Relaxed structures: Pnma Cr3C2(001) on Fd-3m Si(100)

2 cells of Cr3C2(001) on 2 of Si(100), with [010] along [001]; the film is strained by +0.0% and −2.7% in the plane and +1.4% along its normal. The learned potential PET-MAD placed the film on the substrate, for up to three pairs of terminations. DFT then relaxed up to 6 Å on each side of the interface, with the rest of the substrate held and the rest of the film rigid, and the same atoms of each slab alone.

The interface (16 C, 24 Cr, 4 H and 34 Si atoms), relaxed in r2SCAN+rVV10:
78
Lattice="3.8403 3.8403 0 -3.8403 3.8403 0 0 0 48" pbc="T T F"
H -1.918 5.5 6.764
H 1.923 5.5 6.764
H -1.926 3.691 7.914
H 1.915 3.691 7.914
Si -1.921 2.223 8.138
Si 1.92 2.223 8.138
Si -0.001 1.895 9.429
Si -0.001 5.736 9.429
Si 0 3.818 10.786
Si 0 7.658 10.786
Si -1.921 3.842 12.142
Si 1.92 3.842 12.142
Si -1.92 1.92 13.496
Si 1.92 1.92 13.496
Si 0 1.92 14.854
Si 0 5.76 14.854
Si 0 0 16.212
Si 0 3.84 16.212
Si -1.92 3.84 17.57
Si 1.92 3.84 17.57
Si -1.92 1.92 18.927
Si 1.92 1.92 18.927
Si 0 1.92 20.285
Si 0 5.76 20.285
Si 0 0 21.643
Si 0 3.84 21.643
Si -1.92 3.84 23.001
Si 1.92 3.84 23.001
Si -1.92 1.92 24.358
Si 1.92 1.92 24.358
Si -0.009 1.922 25.736
Si 0.008 5.754 25.696
Si 0.021 3.866 27.085
Si -0.017 7.65 27.062
Si -1.93 3.852 28.387
Si 1.93 3.787 28.473
Si -1.595 1.949 29.646
Si 1.516 1.855 29.778
Cr 1.787 3.946 31.31
Cr -0.14 2.079 31.459
Cr -0.621 4.423 31.55
Cr 1.157 6.421 31.631
C 1.82 1.961 31.679
C 3.605 4.023 31.954
C -1.265 3.109 32.889
C 0.668 5.03 32.894
Cr -2.623 4.537 33.164
Cr -0.772 6.424 33.176
Cr 0.678 3.13 33.526
Cr 2.58 5.037 33.505
C -1.576 5.355 34.706
C 0.342 7.275 34.688
Cr -1.438 3.305 34.966
Cr 0.478 5.224 34.967
Cr 0.462 1.39 35.515
Cr 2.393 3.317 35.523
C 0.339 3.447 35.809
C 2.259 5.363 35.812
Cr -1.251 5.035 36.95
Cr 0.669 6.955 36.95
Cr -0.752 2.615 37.343
Cr 1.168 4.535 37.343
C 0.676 1.186 37.542
C 2.596 3.107 37.542
C -0.163 3.944 38.72
C 1.758 5.864 38.72
Cr 1.247 2.534 38.931
Cr 3.167 4.454 38.931
Cr -2.107 3.972 39.161
Cr -0.187 5.892 39.161
C 0.074 1.787 40.515
C 1.994 3.707 40.515
Cr -0.018 3.799 40.711
Cr 1.902 5.719 40.711
Cr -1.864 5.644 41.099
Cr 0.056 7.564 41.099
C -1.862 3.721 41.263
C 0.059 5.641 41.263

The strained slab of Pnma Cr3C2(001) alone (16 C and 24 Cr atoms), relaxed in r2SCAN+rVV10:
40
Lattice="3.8403 3.8403 0 -3.8403 3.8403 0 0 0 23.04" pbc="T T F"
Cr -0.196 2.016 6.616
Cr 1.724 3.936 6.616
Cr -0.684 4.424 6.796
Cr 1.236 6.344 6.796
C 1.721 2.019 7.003
C 3.641 3.939 7.003
C -1.251 3.071 8.089
C 0.669 4.991 8.089
Cr -2.645 4.465 8.343
Cr -0.725 6.385 8.343
Cr 0.68 3.059 8.662
Cr 2.601 4.98 8.662
C -1.566 5.306 9.866
C 0.354 7.226 9.866
Cr -1.424 3.244 10.146
Cr 0.496 5.164 10.146
Cr 0.483 1.337 10.699
Cr 2.403 3.257 10.699
C 0.353 3.387 10.99
C 2.273 5.307 10.99
Cr -1.241 4.982 12.13
Cr 0.679 6.902 12.13
Cr -0.742 2.561 12.522
Cr 1.178 4.481 12.522
C 0.686 1.133 12.722
C 2.606 3.053 12.722
C -0.153 3.891 13.9
C 1.768 5.811 13.9
Cr 1.257 2.48 14.111
Cr 3.177 4.401 14.111
Cr -2.097 3.918 14.341
Cr -0.177 5.838 14.341
C 0.084 1.734 15.695
C 2.004 3.654 15.695
Cr -0.008 3.745 15.89
Cr 1.912 5.665 15.89
Cr -1.854 5.59 16.279
Cr 0.066 7.511 16.279
C -1.852 3.668 16.442
C 0.068 5.588 16.442

The interface (16 C, 24 Cr, 4 H and 34 Si atoms), relaxed in r2SCAN+rVV10:
78
Lattice="3.8403 3.8403 0 -3.8403 3.8403 0 0 0 48" pbc="T T F"
H -1.918 5.5 6.784
H 1.923 5.5 6.784
H -1.926 3.691 7.934
H 1.915 3.691 7.934
Si -1.921 2.223 8.158
Si 1.92 2.223 8.158
Si -0.001 1.895 9.449
Si -0.001 5.736 9.449
Si 0 3.818 10.806
Si 0 7.658 10.806
Si -1.921 3.842 12.162
Si 1.92 3.842 12.162
Si -1.92 1.92 13.516
Si 1.92 1.92 13.516
Si 0 1.92 14.874
Si 0 5.76 14.874
Si 0 0 16.232
Si 0 3.84 16.232
Si -1.92 3.84 17.59
Si 1.92 3.84 17.59
Si -1.92 1.92 18.947
Si 1.92 1.92 18.947
Si 0 1.92 20.305
Si 0 5.76 20.305
Si 0 0 21.663
Si 0 3.84 21.663
Si -1.92 3.84 23.02
Si 1.92 3.84 23.02
Si -1.92 1.92 24.378
Si 1.92 1.92 24.378
Si -0.011 1.918 25.745
Si 0.01 5.765 25.728
Si 3.813 3.83 27.103
Si 0.013 3.851 27.085
Si -1.926 3.905 28.401
Si 1.899 3.73 28.493
Si -1.54 1.921 29.558
Si 1.817 1.826 29.991
Cr -0.129 2.008 31.43
Cr 1.762 3.893 31.353
C 1.697 5.896 31.392
C -0.163 3.917 31.522
Cr -0.182 5.8 31.829
Cr -2.051 3.899 31.947
C 1.682 2.081 32.28
C 3.557 4.024 32.269
Cr 1.999 5.577 33.43
Cr 0.085 3.7 33.48
Cr 2.498 3.182 33.737
Cr 0.565 1.248 33.765
C -1.838 3.671 33.962
C 0.078 5.599 33.953
C 1.143 2.612 35.133
C 3.063 4.525 35.144
Cr -1.279 5.034 35.329
Cr 0.642 6.949 35.321
Cr -0.778 2.612 35.664
Cr 1.147 4.533 35.67
C -2.367 4.199 36.856
C -0.446 6.12 36.856
Cr 1.337 2.417 37.148
Cr 3.257 4.337 37.148
Cr -0.582 4.335 37.694
Cr 1.338 6.255 37.694
C -0.448 2.28 37.976
C 1.472 4.2 37.976
Cr -2.714 4.548 39.159
Cr -0.794 6.468 39.159
Cr 0.618 3.134 39.534
Cr 2.538 5.054 39.534
C -0.78 4.53 39.754
C 1.14 6.45 39.754
C 0.097 1.734 40.811
C 2.017 3.654 40.811
Cr -1.358 3.19 41.065
Cr 0.562 5.11 41.065
Cr -1.836 5.583 41.24
Cr 0.084 7.503 41.24

The strained slab of Pnma Cr3C2(001) alone (16 C and 24 Cr atoms), relaxed in r2SCAN+rVV10:
40
Lattice="3.8403 3.8403 0 -3.8403 3.8403 0 0 0 23.04" pbc="T T F"
C -0.131 3.857 6.621
C 1.789 5.777 6.621
Cr -0.141 1.947 6.776
Cr 1.78 3.867 6.776
Cr -1.983 3.789 7.137
Cr -0.062 5.709 7.138
C 1.773 1.953 7.373
C 3.693 3.873 7.373
Cr 0.093 3.633 8.713
Cr 2.013 5.553 8.713
Cr 0.586 1.22 8.929
Cr 2.506 3.14 8.929
C -1.839 3.645 9.163
C 0.082 5.565 9.163
C 1.161 2.565 10.315
C 3.081 4.485 10.315
Cr -1.256 4.982 10.531
Cr 0.664 6.902 10.53
Cr -0.757 2.563 10.892
Cr 1.163 4.483 10.892
C -2.351 4.157 12.056
C -0.431 6.077 12.056
Cr 1.352 2.374 12.348
Cr 3.273 4.294 12.348
Cr -0.566 4.292 12.894
Cr 1.354 6.212 12.894
C -0.432 2.237 13.175
C 1.488 4.157 13.175
Cr -2.698 4.505 14.358
Cr -0.778 6.426 14.358
Cr 0.634 3.091 14.734
Cr 2.554 5.012 14.734
C -0.764 4.487 14.953
C 1.156 6.408 14.953
C 0.113 1.691 16.011
C 2.033 3.611 16.011
Cr -1.342 3.147 16.264
Cr 0.578 5.067 16.264
Cr -1.821 5.54 16.44
Cr 0.1 7.46 16.44
